Relaxed structures: P63/mmc V2AlC(0001) on P63/mcm Ti5Si3(0001)

7 cells of V2AlC(0001) on 1 of Ti5Si3(0001), with [5-4-10] along [11-20]; the film is strained by −2.4% and −2.4% in the plane and +1.3% along its normal. The learned potential PET-MAD placed the film on the substrate, for up to three pairs of terminations. DFT then relaxed up to 6 Å on each side of the interface, with the rest of the substrate held and the rest of the film rigid, and the same atoms of each slab alone.

The slab of P63/mcm Ti5Si3(0001) alone (15 Si and 25 Ti atoms), relaxed in r2SCAN+rVV10:
40
Lattice="7.44 0 0 -3.72 6.4432 0 0 0 25.6" pbc="T T F"
Ti 3.717 2.154 7.106
Ti -0.004 4.294 7.105
Si 2.938 0.001 8.28
Si -1.47 2.546 8.285
Si 2.251 3.902 8.282
Ti 5.593 0.002 8.525
Ti 0.925 1.598 8.524
Ti -2.797 4.849 8.524
Ti 3.72 2.147 9.602
Ti -0.001 4.296 9.602
Ti -0.928 1.607 10.904
Si 1.461 2.529 10.944
Si -2.259 3.912 10.944
Ti 2.793 4.834 10.905
Ti -1.861 6.441 10.904
Si 0.801 6.442 10.945
Ti 3.72 2.148 12.181
Ti -0.001 4.295 12.181
Si 2.918 0 13.459
Ti 5.58 0 13.459
Ti 0.93 1.611 13.459
Si -1.459 2.527 13.459
Si 2.261 3.916 13.459
Ti -2.79 4.832 13.459
Ti 3.719 2.148 14.745
Ti 0.001 4.295 14.745
Ti 1.847 0 16
Si 4.492 0 16.008
Ti -0.924 1.6 16
Si 1.474 2.553 16.011
Si -2.246 3.89 16.009
Ti 2.797 4.844 15.998
Ti 3.72 2.147 17.456
Ti -0.001 4.296 17.456
Ti 5.541 0.001 18.391
Ti 0.949 1.644 18.392
Ti -2.77 4.799 18.391
Si 2.865 0 18.572
Si -1.433 2.481 18.572
Si 2.288 3.963 18.569

The strained slab of P63/mmc V2AlC(0001) alone (14 Al, 14 C and 28 V atoms), relaxed in r2SCAN+rVV10:
56
Lattice="7.44 0 0 -3.72 6.4432 0 0 0 25.6" pbc="T T F"
V 1.589 0.317 7.247
V 6.371 1.238 7.247
V 3.713 2.158 7.247
V 1.057 3.079 7.247
V -1.601 3.999 7.247
V 3.182 4.92 7.247
V 0.525 5.84 7.247
C -0.004 0.009 8.33
C 4.779 0.93 8.331
C 2.122 1.85 8.331
C -0.535 2.77 8.331
C 4.247 3.691 8.331
C 1.59 4.611 8.331
C -1.067 5.532 8.33
V 3.187 0.622 9.501
V 0.53 1.542 9.5
V 5.312 2.463 9.5
V 2.656 3.383 9.5
V -0.002 4.304 9.5
V -2.659 5.224 9.5
V 2.124 6.145 9.5
Al 1.591 0.316 11.681
Al 6.373 1.236 11.681
Al 3.716 2.157 11.681
Al 1.059 3.077 11.681
Al -1.598 3.997 11.681
Al 3.185 4.918 11.681
Al 0.528 5.838 11.681
V 3.186 0.622 13.845
V 0.529 1.542 13.845
V 5.312 2.463 13.845
V 2.655 3.383 13.845
V -0.002 4.303 13.845
V -2.659 5.224 13.845
V 2.124 6.144 13.845
C -0.002 0.008 15.003
C 4.781 0.928 15.003
C 2.123 1.849 15.003
C -0.534 2.769 15.003
C 4.249 3.69 15.003
C 1.592 4.61 15.003
C -1.065 5.53 15.003
V 1.592 0.317 16.145
V 6.375 1.237 16.145
V 3.717 2.158 16.145
V 1.06 3.078 16.145
V -1.597 3.999 16.145
V 3.186 4.919 16.145
V 0.529 5.84 16.145
Al 3.189 0.626 18.356
Al 0.531 1.546 18.356
Al 5.314 2.467 18.356
Al 2.657 3.387 18.356
Al 0 4.308 18.356
Al -2.657 5.228 18.356
Al 2.126 6.149 18.356

The interface (14 Al, 14 C, 15 Si, 25 Ti and 28 V atoms), relaxed in r2SCAN+rVV10:
96
Lattice="7.44 0 0 -3.72 6.4432 0 0 0 38.4" pbc="T T F"
Ti 3.716 2.153 6.767
Si 2.938 0.02 7.92
Si 5.954 2.535 7.921
Si 2.268 3.892 7.925
Ti 5.614 0.019 8.153
Ti 0.928 1.572 8.152
Ti 4.617 4.86 8.154
Ti -0.003 4.296 9.098
Ti 3.721 2.148 9.25
Ti 1.859 0.005 10.514
Ti 6.507 1.605 10.514
Si 1.445 2.544 10.539
Si -2.24 3.919 10.54
Ti 2.797 4.831 10.515
Si 0.795 6.422 10.54
Ti 3.719 2.148 11.788
Ti -0.001 4.295 11.791
Si 2.918 0 13.064
Ti 5.58 0 13.064
Ti 0.93 1.611 13.064
Si -1.459 2.527 13.064
Si 2.261 3.916 13.064
Ti -2.79 4.832 13.064
Ti 3.72 2.147 14.336
Ti 0 4.295 14.34
Ti -0.927 1.619 15.642
Si 1.437 2.52 15.59
Si -2.256 3.938 15.59
Ti 2.78 4.83 15.641
Ti -1.854 6.435 15.641
Si 0.819 6.427 15.589
Ti 3.72 2.145 16.793
Ti -0.001 4.296 16.916
Ti 5.608 0.036 18.106
Ti 0.946 1.568 18.106
Ti 4.604 4.838 18.106
Si -1.336 2.661 18.369
Si 2.081 3.956 18.369
Si -0.748 6.268 18.37
Ti 3.719 2.148 18.888
V -0.001 4.295 20.196
V -0.579 1.526 20.518
V 2.687 5.179 20.516
V -2.109 6.181 20.517
V 4.237 0.574 20.616
V 2.097 2.485 20.615
V 4.822 3.383 20.615
C 0.491 2.777 21.639
C -1.561 4.629 21.637
C 1.069 5.479 21.637
C 2.646 0.927 21.743
C 5.313 1.828 21.742
C 3.2 3.687 21.742
C 3.719 6.442 21.653
V 5.858 0.28 22.834
V 1.035 1.228 22.835
V -1.046 3.091 22.831
V 1.567 3.99 22.832
V 4.267 4.931 22.834
V -0.518 5.802 22.831
V 3.721 2.147 22.876
Al 4.252 0.613 25.006
Al -0.531 1.533 25.006
Al 2.126 2.453 25.006
Al 4.783 3.374 25.006
Al 0 4.294 25.006
Al 2.657 5.215 25.006
Al -2.125 6.135 25.006
V 5.845 0.306 27.169
V 1.062 1.227 27.169
V 3.719 2.147 27.169
V -1.064 3.068 27.169
V 1.593 3.988 27.169
V 4.25 4.909 27.169
V -0.532 5.829 27.169
C 7.439 -0.001 28.327
C 2.656 0.92 28.327
C 5.313 1.84 28.327
C 0.53 2.761 28.327
C 3.187 3.681 28.327
C -1.596 4.602 28.327
C 1.062 5.522 28.327
V 4.252 0.614 29.47
V -0.531 1.534 29.47
V 2.127 2.455 29.47
V 4.784 3.375 29.47
V 0.001 4.296 29.47
V 2.658 5.216 29.47
V -2.125 6.137 29.47
Al 5.847 0.311 31.681
Al 1.064 1.231 31.681
Al 3.721 2.152 31.681
Al -1.061 3.072 31.681
Al 1.596 3.992 31.681
Al 4.253 4.913 31.681
Al -0.53 5.833 31.681

The slab of P63/mcm Ti5Si3(0001) alone (15 Si and 25 Ti atoms), relaxed in r2SCAN+rVV10:
40
Lattice="7.44 0 0 -3.72 6.4432 0 0 0 25.6" pbc="T T F"
Ti 3.716 2.153 6.502
Si 2.938 0.02 7.655
Si 5.954 2.535 7.655
Si 2.268 3.892 7.66
Ti 5.614 0.019 7.887
Ti 0.928 1.572 7.887
Ti 4.617 4.86 7.888
Ti -0.003 4.296 8.832
Ti 3.721 2.148 8.985
Ti 1.859 0.005 10.249
Ti 6.507 1.605 10.249
Ti 2.797 4.831 10.25
Si 1.445 2.544 10.274
Si -2.24 3.919 10.274
Si 0.795 6.422 10.275
Ti 3.719 2.148 11.523
Ti -0.001 4.295 11.526
Si 2.918 0 12.799
Ti 5.58 0 12.799
Ti 0.93 1.611 12.799
Si -1.459 2.527 12.799
Si 2.261 3.916 12.799
Ti -2.79 4.832 12.799
Ti 3.719 2.147 14.091
Ti 0.001 4.295 14.078
Si 1.449 2.549 15.328
Si -2.236 3.913 15.325
Si 0.787 6.423 15.326
Ti 1.861 0.006 15.372
Ti 6.504 1.609 15.374
Ti 2.795 4.828 15.372
Ti 3.721 2.147 16.644
Ti -0.002 4.295 16.797
Ti 5.556 0.012 17.717
Ti 0.952 1.625 17.718
Ti 4.651 4.804 17.715
Si 2.897 0.006 17.992
Si 5.985 2.506 17.994
Si 2.276 3.929 17.99
Ti 3.719 2.147 19.118

The interface (14 Al, 14 C, 15 Si, 25 Ti and 28 V atoms), relaxed in r2SCAN+rVV10:
96
Lattice="7.44 0 0 -3.72 6.4432 0 0 0 38.4" pbc="T T F"
Si 2.897 0.001 7.209
Si -1.446 2.507 7.211
Si 2.274 3.939 7.212
Ti 5.627 0.003 7.31
Ti 0.911 1.574 7.306
Ti -2.811 4.874 7.309
Ti 3.72 2.148 8.275
Ti -0.001 4.296 8.275
Si 4.505 0 9.694
Ti -0.922 1.597 9.731
Si 1.468 2.542 9.692
Si -2.252 3.9 9.693
Ti 2.799 4.844 9.731
Ti -1.875 6.442 9.728
Ti 3.72 2.148 10.963
Ti 0 4.295 10.963
Si 2.918 0 12.244
Ti 5.58 0 12.244
Ti 0.93 1.611 12.244
Si -1.459 2.527 12.244
Si 2.261 3.916 12.244
Ti -2.79 4.832 12.244
Ti 3.72 2.148 13.52
Ti 0 4.296 13.516
Ti 1.86 0.002 14.792
Si 4.529 0.008 14.784
Ti 6.509 1.611 14.791
Si 1.461 2.518 14.783
Si 5.17 3.92 14.783
Ti 2.791 4.833 14.791
Ti 0.001 4.297 16.03
Ti 3.72 2.15 16.066
Ti 0.914 1.605 17.338
Ti -2.787 4.852 17.337
Ti 1.874 6.434 17.34
Si 2.887 0.02 17.413
Si 5.98 2.494 17.412
Si 2.293 3.936 17.416
Ti 0 4.298 18.31
Ti 3.719 2.148 18.427
V 1.655 0.298 19.92
V 6.365 1.288 19.918
V 3.15 4.871 19.919
V 1.118 3.027 20.097
V -1.656 3.973 20.097
V 0.55 5.902 20.098
V 3.725 2.152 20.381
C 0.004 0.005 21.04
C -0.524 2.764 21.202
C 1.597 4.612 21.202
C -1.063 5.526 21.202
C 4.846 0.91 21.305
C 2.086 1.803 21.305
C 4.238 3.747 21.304
V 0.494 1.498 22.339
V -2.671 5.278 22.339
V 2.184 6.129 22.34
V 3.187 0.581 22.429
V 5.352 2.476 22.428
V 2.629 3.404 22.429
V 0.002 4.302 22.361
Al 1.597 0.313 24.551
Al 6.38 1.233 24.551
Al 3.723 2.154 24.551
Al 1.066 3.074 24.551
Al -1.592 3.994 24.551
Al 3.191 4.915 24.551
Al 0.534 5.835 24.551
V 3.193 0.619 26.714
V 0.535 1.539 26.714
V 5.318 2.46 26.714
V 2.661 3.38 26.714
V 0.004 4.301 26.714
V -2.653 5.221 26.714
V 2.13 6.142 26.714
C 0.004 0.005 27.872
C 4.787 0.925 27.872
C 2.13 1.846 27.872
C -0.527 2.766 27.872
C 4.255 3.687 27.872
C 1.598 4.607 27.872
C -1.059 5.528 27.872
V 1.598 0.314 29.015
V 6.381 1.234 29.015
V 3.724 2.155 29.015
V 1.067 3.075 29.015
V -1.591 3.996 29.015
V 3.192 4.916 29.015
V 0.535 5.837 29.015
Al 3.195 0.623 31.226
Al 0.538 1.544 31.226
Al 5.321 2.464 31.226
Al 2.663 3.384 31.226
Al 0.006 4.305 31.226
Al -2.651 5.225 31.226
Al 2.132 6.146 31.226

The slab of P63/mcm Ti5Si3(0001) alone (15 Si and 25 Ti atoms), relaxed in r2SCAN+rVV10:
40
Lattice="7.44 0 0 -3.72 6.4432 0 0 0 25.6" pbc="T T F"
Si 2.897 0.001 7.103
Si -1.446 2.507 7.105
Si 2.274 3.939 7.105
Ti 5.627 0.003 7.204
Ti 0.911 1.574 7.2
Ti -2.811 4.874 7.203
Ti 3.72 2.148 8.169
Ti -0.001 4.296 8.169
Si 4.505 0 9.588
Ti -0.922 1.597 9.624
Si 1.468 2.542 9.585
Si -2.252 3.9 9.587
Ti 2.799 4.844 9.625
Ti -1.875 6.442 9.622
Ti 3.72 2.148 10.857
Ti 0 4.295 10.857
Si 2.918 0 12.138
Ti 5.58 0 12.138
Ti 0.93 1.611 12.138
Si -1.459 2.527 12.138
Si 2.261 3.916 12.138
Ti -2.79 4.832 12.138
Ti 3.72 2.148 13.423
Ti 0 4.295 13.423
Ti 1.864 0 14.711
Si 4.52 0 14.655
Ti -0.932 1.614 14.711
Si 1.46 2.528 14.657
Si -2.26 3.914 14.656
Ti 2.788 4.829 14.71
Ti 3.72 2.146 16.013
Ti 0 4.295 16.013
Ti 0.951 1.646 17.076
Ti 4.672 4.792 17.076
Ti 1.815 6.441 17.074
Si 5.983 2.52 17.363
Si 2.263 3.918 17.361
Si -0.808 6.442 17.367
Ti 3.719 2.148 18.511
Ti 0 4.292 18.511
